Relaxed surfaces of Pr2Ni2Pb (Cmmm)

Miller indices refer to the conventional cell with roughly a = 4.1 Å, b = 14.5 Å, c = 3.8 Å. A slab's termination, or an adsorbate's site, needn't be the most stable one. Unless it was free, the lattice is the bulk crystal's, which may come from another functional.

A (010) slab (2 Ni, 1 Pb and 2 Pr atoms), relaxed in RPBE with the first 3 atoms held:
5
Lattice="3.9069 0 0 0 4.1556 0 0 0 20.9563" pbc="T T F"
Pr 0 0 6.598
Ni 1.953 2.078 7.522
Ni 1.953 0 8.872
Pr 0 2.078 9.88
Pb 1.953 0 11.922

A (010) slab with H added as an adsorbate (1 H, 4 Ni, 2 Pb and 4 Pr atoms), relaxed in RPBE with the first 4 atoms held:
11
Lattice="3.9069 4.1556 0 -3.9069 4.1556 0 0 0 20.9563" pbc="T T F"
Pb -1.953 4.156 6.543
Pb 1.953 4.156 6.543
Pr 0 2.078 8.598
Pr 0 6.233 8.598
Ni 1.953 4.105 9.628
Ni -1.954 4.201 9.625
Ni 1.953 6.232 10.919
Ni 1.951 2.079 11.179
Pr -3.905 4.155 11.862
Pr -0.003 4.155 11.862
H -1.97 6.193 12.773

A (010) slab with CO added as an adsorbate (1 C, 4 Ni, 1 O, 2 Pb and 4 Pr atoms), relaxed in RPBE with the first 4 atoms held:
12
Lattice="3.9069 4.1556 0 -3.9069 4.1556 0 0 0 20.9563" pbc="T T F"
Pb -1.953 4.156 6.543
Pb 1.953 4.156 6.543
Pr 0 2.078 8.598
Pr 0 6.233 8.598
Ni -1.946 4.094 9.534
Ni 1.956 4.159 9.59
Ni -1.955 2.092 10.916
Ni -1.944 6.136 10.859
Pr 0.046 4.17 11.972
Pr 3.876 4.181 11.986
C 1.926 2.135 12.649
O 1.967 3.162 13.445

A (010) slab with CO added as an adsorbate (1 C, 4 Ni, 1 O, 2 Pb and 4 Pr atoms), relaxed in RPBE with the first 4 atoms held:
12
Lattice="3.9069 4.1556 0 -3.9069 4.1556 0 0 0 20.9563" pbc="T T F"
Pb -1.953 4.156 6.543
Pb 1.953 4.156 6.543
Pr 0 2.078 8.598
Pr 0 6.233 8.598
Ni 1.953 4.083 9.627
Ni -1.953 4.228 9.627
Ni -1.953 2.078 10.872
Ni 1.953 2.078 11.242
Pr 0 0 11.81
Pr 0 4.156 11.81
C 1.953 2.078 12.995
O 1.953 2.078 14.204
